Relaxed surfaces of Au3Ta8Re4 (I4/mmm)

Miller indices refer to the conventional cell with roughly a = 3.2 Å, c = 50.8 Å. A slab's termination, or an adsorbate's site, needn't be the most stable one. Unless it was free, the lattice is the bulk crystal's, which may come from another functional.

A (001) slab (3 Au, 4 Re and 8 Ta atoms), relaxed in r2SCAN:
15
Lattice="3.235 0 0 0 3.235 0 0 0 37.4463" pbc="T T F"
Au 0 0 7.344
Ta 1.618 1.618 9.019
Re 0 0 10.606
Ta 1.618 1.618 12.15
Ta 0 0 13.911
Re 1.618 1.618 15.47
Ta 0 0 17.002
Au 1.618 1.618 18.723
Ta 0 0 20.444
Re 1.618 1.618 21.976
Ta 0 0 23.535
Ta 1.618 1.618 25.296
Re 0 0 26.84
Ta 1.618 1.618 28.428
Au 0 0 30.102
